Relaxed structures from a DFT study of Co(NO) adsorbed on Co/Si-terminated CoSi(100)

They can include metastable forms and reference structures, such as a clean host or a free molecule. Learned potentials proposed many of the starting structures, and made any amorphous part.

A slab (Co49NOSi48), relaxed in rev-vdW-DF2 with the first 48 atoms held:
99
Lattice="12.4992 0 0 -3.1248 9.3744 0 0 0 25" pbc="T T F"
Co 0 2.219 6
Co 6.25 2.219 6
Co 3.125 5.344 6
Co 9.374 5.344 6
Co 0 8.469 6
Co 6.25 8.469 6
Si 0.983 0 6.055
Si 7.232 0 6.055
Si 4.107 3.125 6.055
Si 10.357 3.125 6.055
Si 0.983 6.25 6.055
Si 7.232 6.25 6.055
Si 4.687 0.58 6.874
Si 10.937 0.58 6.874
Co 2.468 1.562 6.929
Co 8.718 1.562 6.929
Si 1.562 3.704 6.874
Si 7.812 3.704 6.874
Co -0.657 4.687 6.929
Co 5.593 4.687 6.929
Si -1.562 6.829 6.874
Si 4.687 6.829 6.874
Co 2.468 7.812 6.929
Co 8.718 7.812 6.929
Co 4.687 2.468 8.21
Co 10.937 2.468 8.21
Co 1.562 5.593 8.21
Co 7.812 5.593 8.21
Co -1.562 8.718 8.21
Co 4.687 8.718 8.21
Si 0.58 1.562 8.264
Si 6.829 1.562 8.264
Si 3.704 4.687 8.264
Si 9.954 4.687 8.264
Si 0.58 7.812 8.264
Si 6.829 7.812 8.264
Co 5.344 0 9.139
Co 11.594 0 9.139
Si 3.125 0.983 9.084
Si 9.374 0.983 9.084
Co 2.219 3.125 9.139
Co 8.469 3.125 9.139
Si 0 4.107 9.084
Si 6.25 4.107 9.084
Co -0.906 6.25 9.139
Co 5.344 6.25 9.139
Si 3.125 7.232 9.084
Si 9.374 7.232 9.084
Co 0.017 2.217 10.428
Co 6.269 2.217 10.425
Co 3.132 5.348 10.424
Co 9.38 5.337 10.431
Co 0.006 8.462 10.422
Co 6.272 8.466 10.416
Si 4.109 3.142 10.472
Si 10.36 3.125 10.491
Si 0.979 6.25 10.501
Si 7.233 6.242 10.499
Si -2.139 9.372 10.505
Si 4.117 9.362 10.469
Si 4.681 0.554 11.296
Si 10.952 0.57 11.305
Co 2.484 1.538 11.32
Co 8.755 1.539 11.301
Si 1.572 3.698 11.304
Si 7.802 3.689 11.346
Co -0.646 4.658 11.317
Co 5.609 4.675 11.324
Si -1.559 6.818 11.307
Si 4.689 6.823 11.296
Co 2.477 7.797 11.318
Co 8.738 7.781 11.313
Co 4.73 2.463 12.552
Co 10.991 2.491 12.617
Co 1.611 5.619 12.62
Co 7.846 5.612 12.629
Co -1.495 8.74 12.63
Co 4.743 8.732 12.582
Si 6.902 1.487 12.703
Si 9.955 4.647 12.841
Si 3.744 4.688 12.835
Si 6.869 7.808 12.847
Si 0.623 1.55 12.856
Si 0.623 7.801 12.869
Co 2.231 3.084 13.408
Co -0.918 6.19 13.405
Co 5.315 6.256 13.406
Co 8.478 9.327 13.405
Co 2.225 9.359 13.436
Si 9.489 0.94 13.482
Si 3.253 0.984 13.516
Co 8.431 3.048 13.476
Si 0.106 4.069 13.47
Si 3.208 7.23 13.488
Si 9.471 7.193 13.475
Si 6.287 4.184 13.594
Co 5.941 2.182 14.636
N 6.681 1.894 16.063
O 7.353 1.697 16.997

A slab (Co49NOSi48), relaxed in rev-vdW-DF2 with the first 48 atoms held:
99
Lattice="12.4992 0 0 -3.1248 9.3744 0 0 0 25" pbc="T T F"
Co 0 2.219 6
Co 6.25 2.219 6
Co 3.125 5.344 6
Co 9.374 5.344 6
Co 0 8.469 6
Co 6.25 8.469 6
Si 0.983 0 6.055
Si 7.232 0 6.055
Si 4.107 3.125 6.055
Si 10.357 3.125 6.055
Si 0.983 6.25 6.055
Si 7.232 6.25 6.055
Si 4.687 0.58 6.874
Si 10.937 0.58 6.874
Co 2.468 1.562 6.929
Co 8.718 1.562 6.929
Si 1.562 3.704 6.874
Si 7.812 3.704 6.874
Co -0.657 4.687 6.929
Co 5.593 4.687 6.929
Si -1.562 6.829 6.874
Si 4.687 6.829 6.874
Co 2.468 7.812 6.929
Co 8.718 7.812 6.929
Co 4.687 2.468 8.21
Co 10.937 2.468 8.21
Co 1.562 5.593 8.21
Co 7.812 5.593 8.21
Co -1.562 8.718 8.21
Co 4.687 8.718 8.21
Si 0.58 1.562 8.264
Si 6.829 1.562 8.264
Si 3.704 4.687 8.264
Si 9.954 4.687 8.264
Si 0.58 7.812 8.264
Si 6.829 7.812 8.264
Co 5.344 0 9.139
Co 11.594 0 9.139
Si 3.125 0.983 9.084
Si 9.374 0.983 9.084
Co 2.219 3.125 9.139
Co 8.469 3.125 9.139
Si 0 4.107 9.084
Si 6.25 4.107 9.084
Co -0.906 6.25 9.139
Co 5.344 6.25 9.139
Si 3.125 7.232 9.084
Si 9.374 7.232 9.084
Co 0.007 2.215 10.428
Co 6.261 2.229 10.43
Co 3.137 5.344 10.424
Co 9.399 5.329 10.414
Co 0.011 8.464 10.427
Co 6.258 8.463 10.423
Si 0.984 0.004 10.488
Si 7.232 0.018 10.486
Si 4.106 3.141 10.509
Si 10.357 3.119 10.499
Si 0.983 6.242 10.497
Si 7.247 6.219 10.459
Si 4.685 0.581 11.301
Si 10.935 0.572 11.323
Co 2.479 1.54 11.308
Co 8.736 1.536 11.34
Si 1.572 3.695 11.304
Si 7.813 3.684 11.308
Co -0.633 4.659 11.312
Si -1.551 6.812 11.306
Si 4.681 6.822 11.303
Co 2.471 7.793 11.299
Co 8.767 7.777 11.28
Co 5.583 4.708 11.351
Co 4.733 2.495 12.626
Co 10.971 2.491 12.623
Co 1.626 5.606 12.626
Co 7.865 5.586 12.578
Si 6.886 7.722 12.587
Co -1.527 8.736 12.605
Co 4.677 8.713 12.587
Si 9.986 4.674 12.845
Si 0.591 7.802 12.833
Si 0.593 1.53 12.859
Si 6.856 1.549 12.857
Si 3.777 4.683 12.959
Co 2.209 3.072 13.398
Co 8.444 3.102 13.429
Co -0.913 6.196 13.412
Si 3.146 7.209 13.439
Co 2.19 9.332 13.412
Co 8.451 9.297 13.432
Si 3.206 0.947 13.464
Si 0.092 4.061 13.471
Si 6.327 4.081 13.512
Si 9.462 7.195 13.491
Si 9.452 1.024 13.601
Co 5.4 6.223 13.629
Co 6.36 8.334 14.567
N 5.439 6.968 15.277
O 5.069 6.771 16.408

A slab (Co49NOSi48, net moment 0.5 μB), relaxed in rev-vdW-DF2 with the first 48 atoms held:
99
Lattice="12.4992 0 0 -3.1248 9.3744 0 0 0 25" pbc="T T F"
Co 0 2.219 6
Co 6.25 2.219 6
Co 3.125 5.344 6
Co 9.374 5.344 6
Co 0 8.469 6
Co 6.25 8.469 6
Si 0.983 0 6.055
Si 7.232 0 6.055
Si 4.107 3.125 6.055
Si 10.357 3.125 6.055
Si 0.983 6.25 6.055
Si 7.232 6.25 6.055
Si 4.687 0.58 6.874
Si 10.937 0.58 6.874
Co 2.468 1.562 6.929
Co 8.718 1.562 6.929
Si 1.562 3.704 6.874
Si 7.812 3.704 6.874
Co -0.657 4.687 6.929
Co 5.593 4.687 6.929
Si -1.562 6.829 6.874
Si 4.687 6.829 6.874
Co 2.468 7.812 6.929
Co 8.718 7.812 6.929
Co 4.687 2.468 8.21
Co 10.937 2.468 8.21
Co 1.562 5.593 8.21
Co 7.812 5.593 8.21
Co -1.562 8.718 8.21
Co 4.687 8.718 8.21
Si 0.58 1.562 8.264
Si 6.829 1.562 8.264
Si 3.704 4.687 8.264
Si 9.954 4.687 8.264
Si 0.58 7.812 8.264
Si 6.829 7.812 8.264
Co 5.344 0 9.139
Co 11.594 0 9.139
Si 3.125 0.983 9.084
Si 9.374 0.983 9.084
Co 2.219 3.125 9.139
Co 8.469 3.125 9.139
Si 0 4.107 9.084
Si 6.25 4.107 9.084
Co -0.906 6.25 9.139
Co 5.344 6.25 9.139
Si 3.125 7.232 9.084
Si 9.374 7.232 9.084
Co 0.004 2.218 10.426
Co 6.262 2.214 10.421
Co 9.384 5.342 10.422
Co 3.156 5.352 10.419
Co 0.007 8.463 10.425
Co 6.261 8.465 10.425
Si 0.976 0.009 10.495
Si 4.11 3.122 10.484
Si 10.353 3.126 10.499
Si 1 6.233 10.462
Si 7.237 6.25 10.497
Si 4.106 9.371 10.509
Si 4.685 0.576 11.315
Si 10.934 0.575 11.305
Co 8.722 1.531 11.32
Co 2.471 1.555 11.309
Si 1.553 3.701 11.29
Si 7.822 3.69 11.301
Co 5.615 4.649 11.304
Co -0.652 4.68 11.308
Si -1.577 6.819 11.305
Si 4.721 6.818 11.293
Co 8.734 7.791 11.319
Co 2.497 7.798 11.364
Co 4.719 2.478 12.597
Co 10.973 2.497 12.62
Co 1.617 5.597 12.571
Co 7.877 5.607 12.612
Si 0.589 7.72 12.613
Co -1.543 8.737 12.619
Co 4.706 8.706 12.64
Si 3.749 4.673 12.841
Si 6.855 1.534 12.897
Si 0.594 1.574 12.851
Si 10.006 4.686 12.872
Si 6.86 7.805 12.855
Co 2.177 3.139 13.406
Co 8.467 3.075 13.4
Co 5.392 6.174 13.381
Co -0.912 6.252 13.45
Co 8.452 9.337 13.412
Si 9.456 0.941 13.475
Si 3.112 1.078 13.512
Si 6.356 4.044 13.458
Si 0.068 4.116 13.486
Si 9.458 7.214 13.502
Co 5.313 0.011 13.564
Si 3.298 7.087 13.564
Co 0.193 8.52 14.616
N 1.913 8.37 15.023
O 2.561 7.168 15.175

A slab (Co49NOSi48), relaxed in rev-vdW-DF2 with the first 48 atoms held:
99
Lattice="12.4992 0 0 -3.1248 9.3744 0 0 0 25" pbc="T T F"
Co 0 2.219 6
Co 6.25 2.219 6
Co 3.125 5.344 6
Co 9.374 5.344 6
Co 0 8.469 6
Co 6.25 8.469 6
Si 0.983 0 6.055
Si 7.232 0 6.055
Si 4.107 3.125 6.055
Si 10.357 3.125 6.055
Si 0.983 6.25 6.055
Si 7.232 6.25 6.055
Si 4.687 0.58 6.874
Si 10.937 0.58 6.874
Co 2.468 1.562 6.929
Co 8.718 1.562 6.929
Si 1.562 3.704 6.874
Si 7.812 3.704 6.874
Co -0.657 4.687 6.929
Co 5.593 4.687 6.929
Si -1.562 6.829 6.874
Si 4.687 6.829 6.874
Co 2.468 7.812 6.929
Co 8.718 7.812 6.929
Co 4.687 2.468 8.21
Co 10.937 2.468 8.21
Co 1.562 5.593 8.21
Co 7.812 5.593 8.21
Co -1.562 8.718 8.21
Co 4.687 8.718 8.21
Si 0.58 1.562 8.264
Si 6.829 1.562 8.264
Si 3.704 4.687 8.264
Si 9.954 4.687 8.264
Si 0.58 7.812 8.264
Si 6.829 7.812 8.264
Co 5.344 0 9.139
Co 11.594 0 9.139
Si 3.125 0.983 9.084
Si 9.374 0.983 9.084
Co 2.219 3.125 9.139
Co 8.469 3.125 9.139
Si 0 4.107 9.084
Si 6.25 4.107 9.084
Co -0.906 6.25 9.139
Co 5.344 6.25 9.139
Si 3.125 7.232 9.084
Si 9.374 7.232 9.084
Co 0.012 2.216 10.429
Co 6.264 2.217 10.427
Co 3.134 5.332 10.429
Co 9.379 5.348 10.428
Co 0.021 8.47 10.419
Co 6.261 8.466 10.424
Si 4.111 3.13 10.493
Si 10.353 3.131 10.497
Si 0.986 6.238 10.491
Si 7.228 6.255 10.498
Si -2.132 9.36 10.466
Si 4.114 9.371 10.498
Si 4.719 0.563 11.292
Si 10.927 0.575 11.307
Co 2.499 1.549 11.319
Co 8.735 1.54 11.318
Si 1.571 3.684 11.337
Si 7.811 3.699 11.306
Co -0.653 4.681 11.308
Co 5.6 4.659 11.32
Si -1.572 6.834 11.294
Si 4.692 6.811 11.305
Co 2.492 7.77 11.304
Co 8.724 7.807 11.315
Co 4.734 2.472 12.61
Co 10.954 2.492 12.624
Co 1.58 5.565 12.614
Co 7.847 5.625 12.615
Co -1.506 8.745 12.591
Co 4.744 8.727 12.616
Si 0.611 1.49 12.657
Si 9.959 4.707 12.844
Si 0.632 7.775 12.832
Si 6.869 1.545 12.855
Si 3.717 4.619 12.905
Si 6.872 7.807 12.875
Co 11.589 0.005 13.443
Co 8.452 3.084 13.411
Co 5.327 6.192 13.406
Co -0.962 6.289 13.416
Co 2.254 9.293 13.387
Si 3.297 0.851 13.455
Si 9.459 0.961 13.496
Si 6.34 4.073 13.476
Si -0.083 4.231 13.524
Si 3.219 7.158 13.465
Si 9.436 7.248 13.495
Co 2.316 2.916 13.617
Co 0.234 2.378 14.624
N 1.801 2.827 15.338
O 2.207 3.02 16.453

A slab (Co49NOSi48), relaxed in rev-vdW-DF2 with the first 48 atoms held:
99
Lattice="12.4992 0 0 -3.1248 9.3744 0 0 0 25" pbc="T T F"
Co 0 2.219 6
Co 6.25 2.219 6
Co 3.125 5.344 6
Co 9.374 5.344 6
Co 0 8.469 6
Co 6.25 8.469 6
Si 0.983 0 6.055
Si 7.232 0 6.055
Si 4.107 3.125 6.055
Si 10.357 3.125 6.055
Si 0.983 6.25 6.055
Si 7.232 6.25 6.055
Si 4.687 0.58 6.874
Si 10.937 0.58 6.874
Co 2.468 1.562 6.929
Co 8.718 1.562 6.929
Si 1.562 3.704 6.874
Si 7.812 3.704 6.874
Co -0.657 4.687 6.929
Co 5.593 4.687 6.929
Si -1.562 6.829 6.874
Si 4.687 6.829 6.874
Co 2.468 7.812 6.929
Co 8.718 7.812 6.929
Co 4.687 2.468 8.21
Co 10.937 2.468 8.21
Co 1.562 5.593 8.21
Co 7.812 5.593 8.21
Co -1.562 8.718 8.21
Co 4.687 8.718 8.21
Si 0.58 1.562 8.264
Si 6.829 1.562 8.264
Si 3.704 4.687 8.264
Si 9.954 4.687 8.264
Si 0.58 7.812 8.264
Si 6.829 7.812 8.264
Co 5.344 0 9.139
Co 11.594 0 9.139
Si 3.125 0.983 9.084
Si 9.374 0.983 9.084
Co 2.219 3.125 9.139
Co 8.469 3.125 9.139
Si 0 4.107 9.084
Si 6.25 4.107 9.084
Co -0.906 6.25 9.139
Co 5.344 6.25 9.139
Si 3.125 7.232 9.084
Si 9.374 7.232 9.084
Co 0.013 2.232 10.431
Co 6.264 2.215 10.423
Co 3.149 5.339 10.421
Co 9.383 5.34 10.422
Co 0.005 8.468 10.411
Co 6.262 8.46 10.427
Si 0.976 0.013 10.474
Si 4.113 3.125 10.493
Si 10.354 3.134 10.507
Si 0.993 6.234 10.491
Si 7.231 6.241 10.501
Si 4.109 9.364 10.5
Si 4.707 0.581 11.297
Si 10.939 0.568 11.305
Co 2.485 1.542 11.303
Co 8.73 1.526 11.315
Si 1.577 3.696 11.301
Si 7.826 3.688 11.307
Co -0.664 4.704 11.349
Co 5.621 4.657 11.314
Si -1.575 6.817 11.304
Si 4.69 6.809 11.319
Co 2.502 7.783 11.313
Co 8.728 7.782 11.313
Co 4.729 2.482 12.611
Co 10.977 2.482 12.619
Co 1.649 5.581 12.602
Co 7.882 5.604 12.625
Si 0.547 7.861 12.623
Co -1.558 8.738 12.572
Co 4.726 8.719 12.625
Si 0.612 1.533 12.842
Si 6.856 7.788 12.842
Si 6.848 1.521 12.861
Si 3.75 4.664 12.852
Si 10.017 4.68 12.934
Co 2.211 3.064 13.414
Co 8.464 3.06 13.401
Si 0.098 4.021 13.449
Co 5.356 6.187 13.421
Co 2.162 9.322 13.448
Co 8.463 9.312 13.418
Si 9.465 0.929 13.472
Si 3.194 0.956 13.493
Si 6.355 4.056 13.47
Si 9.456 7.197 13.482
Co -0.867 6.219 13.61
Si 3.258 7.183 13.589
Co 1.184 7.213 14.574
N -0.225 6.355 15.282
O -0.457 6.108 16.437
